Relaxed point defects in Mg2GeO4 (Pnma)

Each is one defect in a periodic cell, named by the atoms that it adds and removes. Nearby atoms may have rearranged, and its site needn't be the most stable one. Unless it was free, the lattice is the bulk crystal's, which may come from another functional.

One Mg vacancy (Ge16Mg31O64, atomic moments summing to 1.7 μB), loosely relaxed in r2SCAN:
111
Lattice="0 -6.0233 -9.8262 0 6.0233 -9.8262 10.2929 -6.0233 0" pbc="T T T"
Ge 0.997 -1.522 -17.485
Mg 5.136 -3.008 -17.204
Ge 9.297 -4.511 -16.897
O 6.084 -1.504 -16.185
O 0.62 1.499 -16.075
O 8.585 -5.901 -16.019
O 8.593 -3.119 -16.009
O 5.776 -4.515 -15.879
O 3.443 -3.124 -15.899
O 3.459 0.111 -15.89
O 0.955 -1.504 -15.738
Ge 4.171 -4.52 -15.06
Mg 2.834 -1.504 -14.769
Mg 10.291 -6.019 -14.739
Mg 7.465 -4.515 -14.71
Ge 6.116 -1.51 -14.438
O 9.35 -4.518 -13.718
O 6.846 -6.131 -13.581
O 6.843 -2.896 -13.583
O 4.515 -1.509 -13.608
O 9.667 -7.533 -13.413
O 1.7 -2.905 -13.438
O 1.7 -0.12 -13.435
O 4.214 -4.518 -13.31
Ge 0.977 -1.51 -12.584
Mg 2.351 -4.55 -12.356
Mg 5.157 -6.02 -12.282
Mg 5.146 -3.012 -12.285
Mg 7.98 -1.562 -12.283
Mg 5.149 -0.002 -12.281
Mg 2.309 1.517 -12.323
Mg 7.985 -7.521 -12.248
Ge 9.324 -4.523 -11.97
O 6.098 -7.527 -11.268
O 0.638 -4.427 -11.275
O 6.095 -1.51 -11.269
O 8.414 0.17 -11.242
O 0.633 1.495 -11.156
O 8.6 -9.138 -11.132
O 8.594 -5.91 -11.121
O 8.591 -3.129 -11.129
O 3.46 -5.9 -11
O 5.779 -4.509 -10.957
O 3.447 -3.123 -10.994
O 3.452 0.108 -10.988
O 5.791 1.497 -10.95
O 3.47 2.89 -10.992
O 1.02 4.467 -10.866
O 0.94 -1.533 -10.835
Ge 4.169 -4.511 -10.14
Ge 4.176 1.498 -10.139
Mg 2.81 -7.517 -9.907
Mg 10.289 -2.938 -9.871
Mg 2.828 -1.506 -9.863
Mg 7.463 -4.516 -9.793
Mg 0.003 -3.085 -9.786
Mg -0.001 0.001 -9.828
Mg 7.482 1.496 -9.749
Ge 6.116 -7.521 -9.518
Ge 6.122 -1.51 -9.517
O 9.272 -10.491 -8.791
O 9.352 -4.488 -8.822
O 6.821 -8.913 -8.664
O 4.5 -7.52 -8.706
O 6.84 -6.13 -8.668
O 6.845 -2.899 -8.662
O 4.513 -1.512 -8.698
O 6.832 -0.122 -8.657
O 9.658 -7.516 -8.501
O 1.7 -2.893 -8.527
O 1.697 -0.112 -8.535
O 1.69 3.117 -8.523
O 1.877 -6.192 -8.414
O 4.197 -4.512 -8.388
O 9.652 -1.592 -8.384
O 4.193 1.504 -8.388
Ge 0.967 -1.499 -7.686
Mg 5.142 -6.021 -7.376
Mg 2.311 -4.461 -7.374
Mg 5.146 -3.011 -7.371
Mg 5.134 -0.002 -7.374
Mg 2.306 1.499 -7.409
Mg 7.983 -7.539 -7.334
Mg 7.939 -1.47 -7.3
Ge 9.315 -4.511 -7.072
O 6.077 -1.504 -6.346
O 8.592 -5.902 -6.222
O 8.592 -3.115 -6.22
O 0.625 1.511 -6.244
O 3.449 -3.126 -6.074
O 3.446 0.11 -6.075
O 5.777 -4.514 -6.048
O 0.941 -1.504 -5.938
Ge 4.175 -4.513 -5.219
Mg 7.457 -4.518 -4.887
Mg 0 -3.011 -4.915
Mg 2.827 -1.507 -4.947
Mg 0 -0.002 -4.917
Mg -0.001 3.013 -4.915
Ge 6.12 -1.501 -4.596
O 9.336 -4.517 -3.919
O 6.833 -6.134 -3.766
O 6.848 -2.898 -3.758
O 4.516 -1.507 -3.777
O 9.672 -7.521 -3.581
O 1.699 -2.903 -3.648
O 1.706 -0.121 -3.638
O 4.208 -4.519 -3.471
Ge 0.995 -1.511 -2.759
Mg 5.155 -3.014 -2.452
Ge 9.294 -4.499 -2.172

One Mg vacancy (Ge16Mg31O64, charge +2), loosely relaxed in r2SCAN:
111
Lattice="0 -6.0233 -9.8262 0 6.0233 -9.8262 10.2929 -6.0233 0" pbc="T T T"
Ge 1.14 -1.39 -17.501
Mg 5.111 -2.997 -17.202
Ge 9.302 -4.564 -16.809
O 6.072 -1.493 -16.191
O 8.571 -3.156 -16.053
O 0.639 1.492 -16.093
O 8.596 -5.958 -15.989
O 5.761 -4.523 -15.893
O 3.434 -3.121 -15.926
O 3.465 0.139 -15.855
O 0.94 -1.467 -15.761
Ge 4.154 -4.518 -15.071
Mg 2.881 -1.506 -14.798
Mg 0.076 0.035 -14.762
Mg 7.406 -4.555 -14.692
Mg 0.012 3.007 -14.71
Ge 6.092 -1.5 -14.451
O 9.341 -4.576 -13.734
O 6.86 -6.171 -13.561
O 6.801 -2.929 -13.628
O 4.512 -1.488 -13.593
O 1.821 -2.89 -13.527
O 1.59 -0.142 -13.422
O 4.213 -4.515 -13.324
O 9.697 -8.017 -13.102
Ge 1.133 -1.593 -12.527
Mg 2.343 -4.569 -12.362
Mg 7.93 -1.757 -12.413
Ge 9.497 -9.791 -12.31
Mg 5.126 -6.003 -12.288
Mg 5.122 -3.001 -12.292
Mg 5.155 0.006 -12.278
Mg 2.303 1.518 -12.324
Mg 7.845 -7.477 -12.172
Ge 9.342 -4.573 -11.978
O 0.599 -4.263 -11.385
O 6.188 -1.479 -11.283
O 6.034 -7.516 -11.249
O 8.62 -3.163 -11.153
O 0.643 1.441 -11.16
O 8.605 -5.951 -11.13
O 8.406 -9.26 -11.047
O 3.447 -5.843 -11.019
O 5.787 -4.487 -10.968
O 3.471 -3.075 -10.99
O 3.435 0.103 -11
O 5.74 1.504 -10.951
O 3.411 2.907 -10.977
O 0.996 -1.538 -10.797
O 0.96 4.478 -10.834
Ge 4.182 -4.474 -10.14
Ge 4.121 1.507 -10.144
Mg 2.823 -7.424 -9.927
Mg 0.078 2.966 -9.913
Mg 10.283 -6.081 -9.825
Mg 7.457 -4.501 -9.789
Mg 0.149 -3.148 -9.789
Mg 2.859 -1.488 -9.828
Mg 7.312 1.632 -9.747
Ge 6.086 -7.489 -9.5
Ge 6.148 -1.487 -9.53
O 9.729 -0.067 -9.418
O 9.357 -4.515 -8.853
O 9.271 -10.682 -8.813
O 4.49 -7.517 -8.698
O 6.843 -6.114 -8.671
O 6.9 -2.848 -8.661
O 4.551 -1.488 -8.707
O 6.871 -0.077 -8.699
O 6.827 -8.872 -8.633
O 9.666 -7.657 -8.512
O 1.73 -2.932 -8.503
O 9.648 -1.127 -8.472
O 1.676 -0.15 -8.525
O 1.511 3.115 -8.476
O 1.999 -6.144 -8.441
O 4.253 -4.477 -8.394
O 4.163 1.511 -8.395
Ge 0.972 -1.543 -7.67
Mg 7.963 -7.521 -7.354
Mg 5.128 -6.002 -7.368
Mg 2.39 -4.487 -7.38
Mg 5.157 -2.996 -7.369
Mg 5.115 0.009 -7.374
Mg 2.293 1.47 -7.415
Mg 7.878 -1.495 -7.281
Ge 9.336 -4.531 -7.103
O 8.572 -5.896 -6.253
O 8.722 -3.049 -6.323
O 6.075 -1.491 -6.34
O 0.641 1.424 -6.265
O 3.459 -3.111 -6.065
O 3.429 0.112 -6.083
O 5.789 -4.495 -6.032
O 0.92 -1.541 -5.926
Ge 4.19 -4.487 -5.201
Mg 0.133 2.951 -5.064
Mg 10.276 -6.063 -4.918
Mg 7.444 -4.569 -4.881
Mg 2.816 -1.499 -4.938
Ge 6.109 -1.527 -4.59
O 9.308 -4.548 -4.014
O 4.511 -1.512 -3.774
O 6.876 -6.184 -3.74
O 6.861 -2.908 -3.744
O 9.64 -7.533 -3.564
O 1.661 -2.909 -3.613
O 1.69 -0.138 -3.635
O 4.192 -4.517 -3.454
Ge 0.964 -1.499 -2.739
Mg 5.104 -3.004 -2.439

One Mg vacancy (Ge16Mg31O64, charge -1, atomic moments summing to 0.8 μB), relaxed in r2SCAN:
111
Lattice="0 -6.0233 -9.8262 0 6.0233 -9.8262 10.2929 -6.0233 0" pbc="T T T"
Ge 0.956 -1.48 -17.526
Mg 5.139 -3.01 -17.21
Ge 9.301 -4.508 -16.9
O 6.082 -1.508 -16.19
O 0.62 1.506 -16.069
O 8.583 -5.894 -16.018
O 8.591 -3.119 -16.006
O 5.774 -4.517 -15.88
O 3.45 -3.126 -15.904
O 3.467 0.117 -15.88
O 0.941 -1.497 -15.761
Ge 4.17 -4.519 -15.059
Mg 2.817 -1.504 -14.785
Mg 7.468 -4.514 -14.715
Mg 0.002 0.001 -14.743
Ge 6.106 -1.511 -14.441
O 9.347 -4.52 -13.719
O 6.843 -6.132 -13.584
O 6.832 -2.899 -13.588
O 4.507 -1.51 -13.611
O 1.727 -2.88 -13.47
O 9.672 -7.535 -13.409
O 1.695 -0.112 -13.432
O 4.211 -4.519 -13.309
Ge 0.986 -1.516 -12.587
Mg 2.329 -4.534 -12.357
Mg 5.156 -6.021 -12.279
Mg 5.144 -3.011 -12.285
Mg 7.984 -1.528 -12.269
Mg 5.156 0.002 -12.279
Mg 2.302 1.522 -12.319
Mg 7.999 -7.552 -12.236
Ge 9.319 -4.525 -11.971
O 6.102 -7.527 -11.271
O 0.671 -4.389 -11.271
O 6.085 -1.513 -11.267
O 8.41 0.159 -11.232
O 0.624 1.499 -11.151
O 8.604 -9.157 -11.128
O 8.59 -5.915 -11.125
O 8.573 -3.138 -11.134
O 3.465 -5.902 -11.002
O 5.777 -4.513 -10.959
O 3.458 -3.117 -10.99
O 3.453 0.115 -10.983
O 3.464 2.899 -10.99
O 5.782 1.503 -10.947
O 1.01 4.449 -10.867
O 0.953 -1.512 -10.837
Ge 4.167 -4.514 -10.139
Ge 4.173 1.51 -10.136
Mg 2.786 -7.501 -9.875
Mg 2.833 -1.502 -9.862
Mg 10.292 -6.023 -9.829
Mg 7.459 -4.519 -9.794
Mg 0.032 -3.098 -9.807
Mg 10.259 -2.924 -9.848
Mg 7.504 1.48 -9.78
Ge 6.118 -7.531 -9.52
Ge 6.125 -1.508 -9.516
O 9.281 -10.471 -8.789
O 9.338 -4.51 -8.82
O 6.827 -8.92 -8.666
O 4.509 -7.524 -8.709
O 6.839 -6.137 -8.672
O 6.833 -2.905 -8.666
O 4.515 -1.509 -8.697
O 6.827 -0.12 -8.654
O 9.667 -7.52 -8.505
O 1.718 -2.885 -8.521
O 1.701 -0.107 -8.532
O 1.688 3.135 -8.529
O 1.881 -6.182 -8.422
O 4.207 -4.509 -8.389
O 9.622 -1.637 -8.383
O 4.189 1.505 -8.385
Ge 0.972 -1.497 -7.686
Mg 5.135 -6.024 -7.377
Mg 2.307 -4.496 -7.389
Mg 5.148 -3.011 -7.371
Mg 5.136 -0.001 -7.377
Mg 2.293 1.531 -7.421
Mg 7.989 -7.543 -7.337
Mg 7.965 -1.489 -7.3
Ge 9.305 -4.505 -7.07
O 6.082 -1.503 -6.348
O 8.596 -5.91 -6.224
O 8.564 -3.142 -6.186
O 0.619 1.514 -6.248
O 3.459 -3.124 -6.068
O 3.448 0.111 -6.073
O 5.784 -4.512 -6.046
O 0.944 -1.501 -5.938
Ge 4.186 -4.512 -5.215
Mg 10.29 -6.022 -4.914
Mg 7.474 -4.518 -4.871
Mg -0.001 -3.011 -4.915
Mg 2.823 -1.508 -4.942
Mg -0.001 3.013 -4.915
Ge 6.121 -1.502 -4.598
O 9.351 -4.524 -3.897
O 6.826 -6.139 -3.776
O 6.84 -2.896 -3.752
O 4.518 -1.505 -3.777
O 1.701 -2.902 -3.651
O 9.672 -7.528 -3.587
O 1.709 -0.127 -3.639
O 4.209 -4.514 -3.466
Ge 0.991 -1.513 -2.757
Mg 5.153 -3.012 -2.446
Ge 9.335 -4.542 -2.132

One Mg vacancy (Ge16Mg31O64, charge +1, atomic moments summing to 2.6 μB), loosely relaxed in r2SCAN:
111
Lattice="0 -6.0233 -9.8262 0 6.0233 -9.8262 10.2929 -6.0233 0" pbc="T T T"
Ge 0.998 -1.516 -17.477
Mg 5.14 -3.012 -17.197
Ge 9.3 -4.516 -16.885
O 6.089 -1.504 -16.186
O 0.623 1.493 -16.084
O 8.587 -5.906 -16.028
O 8.592 -3.121 -16.023
O 5.775 -4.517 -15.879
O 3.442 -3.125 -15.895
O 3.465 0.108 -15.895
O 0.955 -1.5 -15.734
Ge 4.173 -4.521 -15.058
Mg 2.837 -1.503 -14.776
Mg 10.289 -6.021 -14.733
Mg 7.458 -4.52 -14.708
Ge 6.114 -1.512 -14.44
O 9.349 -4.513 -13.723
O 6.849 -6.136 -13.582
O 6.846 -2.893 -13.586
O 4.514 -1.509 -13.612
O 9.667 -7.537 -13.41
O 1.692 -2.91 -13.424
O 1.703 -0.123 -13.438
O 4.219 -4.518 -13.308
Ge 0.974 -1.503 -12.581
Mg 2.366 -4.547 -12.356
Mg 7.986 -7.522 -12.25
Mg 5.162 -6.02 -12.281
Mg 5.146 -3.013 -12.285
Mg 7.969 -1.57 -12.278
Mg 5.138 -0.004 -12.279
Mg 2.31 1.508 -12.324
Ge 9.319 -4.522 -11.975
O 6.102 -7.532 -11.271
O 0.644 -4.436 -11.277
O 6.09 -1.509 -11.271
O 8.403 0.168 -11.243
O 0.631 1.511 -11.158
O 8.614 -9.146 -11.129
O 8.598 -5.909 -11.125
O 8.593 -3.127 -11.127
O 3.456 -5.898 -10.992
O 5.781 -4.51 -10.957
O 3.444 -3.126 -10.991
O 3.444 0.113 -10.986
O 5.774 1.505 -10.956
O 3.457 2.895 -10.991
O 1.016 4.466 -10.851
O 0.945 -1.523 -10.834
Ge 4.177 -4.508 -10.136
Ge 4.163 1.5 -10.133
Mg 2.839 -7.511 -9.887
Mg 2.831 -1.504 -9.864
Mg 7.46 -4.519 -9.793
Mg 0.027 -3.07 -9.806
Mg 10.264 -2.951 -9.85
Mg -0.001 0.001 -9.828
Mg 7.452 1.487 -9.768
Ge 6.128 -7.522 -9.523
Ge 6.114 -1.514 -9.521
O 9.275 -10.487 -8.806
O 9.346 -4.499 -8.823
O 6.834 -8.918 -8.665
O 4.517 -7.527 -8.701
O 6.848 -6.136 -8.67
O 6.847 -2.897 -8.666
O 4.51 -1.513 -8.699
O 6.835 -0.125 -8.664
O 9.66 -7.532 -8.498
O 1.698 -2.894 -8.53
O 1.694 -0.112 -8.532
O 1.68 3.125 -8.528
O 1.887 -6.189 -8.412
O 4.202 -4.514 -8.386
O 9.648 -1.589 -8.378
O 4.19 1.509 -8.386
Ge 0.972 -1.5 -7.681
Mg 5.154 -6.019 -7.377
Mg 2.323 -4.451 -7.378
Mg 5.145 -3.009 -7.372
Mg 5.13 -0.002 -7.376
Mg 2.306 1.501 -7.406
Mg 7.982 -7.53 -7.332
Mg 7.926 -1.475 -7.301
Ge 9.317 -4.519 -7.076
O 6.072 -1.504 -6.348
O 8.588 -5.898 -6.218
O 8.599 -3.112 -6.232
O 0.623 1.516 -6.247
O 3.445 -3.129 -6.07
O 3.442 0.114 -6.074
O 5.777 -4.513 -6.045
O 0.943 -1.508 -5.933
Ge 4.178 -4.511 -5.217
Mg 7.455 -4.518 -4.881
Mg -0.001 -3.011 -4.915
Mg 2.834 -1.502 -4.948
Mg 0.003 0 -4.924
Mg 0 3.013 -4.915
Ge 6.118 -1.501 -4.599
O 9.337 -4.522 -3.923
O 6.826 -6.13 -3.761
O 6.85 -2.896 -3.762
O 4.517 -1.505 -3.777
O 9.668 -7.515 -3.573
O 1.699 -2.9 -3.633
O 1.704 -0.116 -3.629
O 4.202 -4.518 -3.471
Ge 0.991 -1.506 -2.771
Mg 5.151 -3.01 -2.46
Ge 9.293 -4.506 -2.179

One Mg vacancy (Ge16Mg31O64, charge +4), loosely relaxed in r2SCAN:
111
Lattice="0 -6.0233 -9.8262 0 6.0233 -9.8262 10.2929 -6.0233 0" pbc="T T T"
O 1.974 -0.146 -17.919
Ge 0.926 -1.657 -17.373
Mg 5.178 -3.003 -17.213
Ge 9.283 -4.54 -16.891
O 6.085 -1.499 -16.21
O 8.579 -5.926 -16.029
O 8.624 -3.135 -16.029
O 3.232 0.177 -16
O 0.567 1.415 -15.969
O 5.765 -4.505 -15.88
O 3.404 -3.14 -15.925
O 0.917 -1.587 -15.651
Ge 4.161 -4.52 -15.057
Mg 7.431 -4.515 -14.686
Mg 0.022 3.005 -14.681
Mg 10.132 -8.973 -14.598
Mg 10.239 -6.059 -14.648
Mg 2.759 -1.701 -14.641
Ge 6.12 -1.515 -14.46
O 9.332 -4.516 -13.726
O 4.492 -1.489 -13.68
O 6.846 -6.134 -13.594
O 6.828 -2.902 -13.6
O 1.617 -2.945 -13.406
O 1.694 -0.173 -13.422
O 9.634 -7.516 -13.33
O 4.163 -4.499 -13.308
Ge 0.962 -1.531 -12.53
Mg 7.928 -7.481 -12.253
Mg 5.133 -6.003 -12.299
Mg 2.278 -4.53 -12.275
Mg 5.135 -3.006 -12.303
Mg 7.943 -1.51 -12.257
Mg 5.151 0.006 -12.339
Mg 2.312 1.491 -12.335
Ge 9.309 -4.49 -11.976
O 6.079 -7.518 -11.297
O 6.071 -1.503 -11.295
O 0.636 1.529 -11.169
O 8.528 -9.122 -11.142
O 8.611 -5.898 -11.136
O 0.567 -4.474 -11.128
O 8.602 -3.097 -11.12
O 8.544 0.14 -11.144
O 3.463 0.158 -11.066
O 5.77 -4.502 -11.007
O 5.798 1.517 -11.029
O 3.468 2.894 -11.035
O 3.412 -5.89 -10.95
O 3.399 -3.11 -10.938
O 0.962 -1.542 -10.774
O 0.99 4.579 -10.773
Ge 4.215 1.516 -10.193
Ge 4.187 -4.499 -10.148
Mg 2.939 -1.376 -9.961
Mg 10.084 -8.929 -9.861
Mg 2.954 -7.596 -9.95
Mg 7.453 -4.501 -9.857
Mg 0.029 0.027 -9.906
Mg 10.154 0.017 -9.921
Mg 0.014 3.031 -9.864
Mg 7.419 1.5 -9.832
Ge 6.175 -7.539 -9.557
Ge 6.159 -1.498 -9.55
O 9.349 -4.505 -8.867
O 9.425 -10.5 -8.8
O 6.913 -8.914 -8.686
O 4.571 -7.524 -8.722
O 6.937 -6.156 -8.719
O 6.891 -2.882 -8.684
O 4.549 -1.476 -8.74
O 6.896 -0.112 -8.692
O 1.893 -0.17 -8.627
O 9.752 -1.38 -8.485
O 1.719 3.145 -8.519
O 9.801 -7.443 -8.401
O 4.388 -4.517 -8.42
O 4.272 1.531 -8.443
Mg 5.331 -5.986 -7.471
Mg 2.479 1.538 -7.494
Mg 5.112 -2.952 -7.419
Mg 7.967 -1.492 -7.365
Ge 0.831 -0.778 -7.377
Mg 5.18 0.01 -7.394
Mg 7.972 -7.565 -7.344
O 2.369 -5.232 -7.157
Ge 9.195 -4.579 -7.137
O 0.608 0.967 -6.597
O 6.125 -1.505 -6.384
O 8.778 -3.102 -6.278
O 8.471 -5.902 -6.202
O 3.526 -2.925 -6.071
O 3.43 0.136 -6.115
O 5.693 -4.59 -6.047
O 0.95 -1.552 -5.841
Ge 4.123 -4.326 -5.256
Mg 2.827 -1.427 -4.91
Mg 10.188 -6.085 -4.785
Mg 7.381 -4.574 -4.842
Ge 6.115 -1.487 -4.635
O 9.302 -4.522 -3.915
O 6.838 -6.163 -3.76
O 6.827 -2.905 -3.819
O 4.521 -1.472 -3.792
O 1.711 -2.889 -3.577
O 1.66 -0.096 -3.586
O 9.666 -7.561 -3.511
O 4.155 -4.529 -3.54
Ge 0.999 -1.504 -2.714
Mg 5.153 -2.999 -2.5
Ge 9.271 -4.488 -2.155

One Mg vacancy (Ge16Mg31O64, charge +3, atomic moments summing to 0.9 μB), loosely relaxed in r2SCAN:
111
Lattice="0 -6.0233 -9.8262 0 6.0233 -9.8262 10.2929 -6.0233 0" pbc="T T T"
O 1.531 0.073 -18.063
Ge 0.88 -1.578 -17.421
Mg 5.186 -3.016 -17.201
Ge 9.189 -4.539 -16.958
O 6.107 -1.525 -16.191
O 0.67 1.316 -16.204
O 8.627 -5.93 -16.044
O 8.686 -3.138 -16.033
O 5.776 -4.524 -15.866
O 3.423 -3.155 -15.918
O 3.566 -0.006 -15.791
O 0.925 -1.564 -15.692
Ge 4.165 -4.536 -15.046
Mg 10.241 -6.097 -14.657
Mg 7.426 -4.529 -14.652
Mg 10.272 -2.965 -14.663
Mg 2.819 -1.612 -14.704
Mg 10.191 -8.986 -14.619
Ge 6.137 -1.526 -14.441
O 9.381 -4.523 -13.762
O 6.863 -6.145 -13.586
O 6.859 -2.906 -13.581
O 4.522 -1.518 -13.634
O 1.658 -2.929 -13.426
O 1.684 -0.145 -13.431
O 9.655 -7.537 -13.341
O 4.18 -4.506 -13.299
Ge 0.99 -1.528 -12.547
Mg 7.93 -7.493 -12.266
Mg 5.136 -6.011 -12.28
Mg 2.306 -4.519 -12.266
Mg 5.15 -3.021 -12.276
Mg 5.159 0.008 -12.327
Mg 2.338 1.508 -12.348
Mg 7.951 -1.506 -12.244
Ge 9.333 -4.501 -12
O 6.083 -7.523 -11.274
O 6.085 -1.503 -11.274
O 8.529 -9.123 -11.153
O 8.633 -5.906 -11.154
O 0.649 1.54 -11.176
O 0.577 -4.452 -11.125
O 8.606 -3.119 -11.147
O 3.468 0.149 -11.056
O 8.566 0.142 -11.142
O 3.416 -5.897 -10.951
O 5.763 -4.514 -10.983
O 5.796 1.517 -11.016
O 3.458 2.885 -11.029
O 3.411 -3.124 -10.933
O 0.981 -1.539 -10.787
O 0.984 4.583 -10.779
Ge 4.212 1.513 -10.186
Ge 4.178 -4.517 -10.107
Mg 2.952 -1.394 -9.956
Mg 10.082 -8.906 -9.879
Mg 2.946 -7.595 -9.948
Mg 10.28 -2.983 -9.874
Mg 0.055 0.036 -9.922
Mg 7.442 -4.516 -9.844
Mg 7.41 1.502 -9.844
Ge 6.162 -7.532 -9.531
Ge 6.159 -1.51 -9.527
O 9.359 -4.519 -8.866
O 9.36 -10.475 -8.846
O 6.916 -8.915 -8.672
O 4.553 -7.545 -8.71
O 6.923 -6.159 -8.685
O 6.899 -2.889 -8.67
O 4.546 -1.491 -8.722
O 6.888 -0.109 -8.679
O 1.89 -0.15 -8.634
O 9.67 -1.458 -8.526
O 1.735 3.22 -8.519
O 9.814 -7.44 -8.411
O 4.307 -4.532 -8.388
O 4.267 1.525 -8.435
Mg 2.474 1.585 -7.485
Mg 5.197 -6.011 -7.413
Mg 5.106 -3.004 -7.388
Mg 7.95 -1.527 -7.362
Ge 0.836 -0.766 -7.381
Mg 5.164 -0.008 -7.383
Mg 7.962 -7.542 -7.343
O 1.825 -4.926 -7.244
Ge 9.199 -4.579 -7.134
O 0.626 0.993 -6.589
O 6.125 -1.508 -6.372
O 8.776 -3.115 -6.259
O 8.521 -5.921 -6.194
O 5.773 -4.553 -6.054
O 3.43 0.122 -6.106
O 3.537 -3.005 -6.027
O 0.963 -1.567 -5.859
Ge 4.158 -4.438 -5.261
Mg 2.855 -1.489 -4.916
Mg 10.214 -6.066 -4.79
Mg 7.389 -4.553 -4.835
Ge 6.109 -1.493 -4.623
O 9.324 -4.513 -3.916
O 6.851 -6.164 -3.753
O 6.848 -2.889 -3.792
O 4.524 -1.462 -3.771
O 1.69 -2.881 -3.59
O 1.664 -0.086 -3.586
O 9.665 -7.536 -3.517
O 4.198 -4.518 -3.514
Ge 1.001 -1.49 -2.717
Mg 5.152 -3.003 -2.502
Ge 9.286 -4.487 -2.158
Mg 10.192 -5.989 -0.063
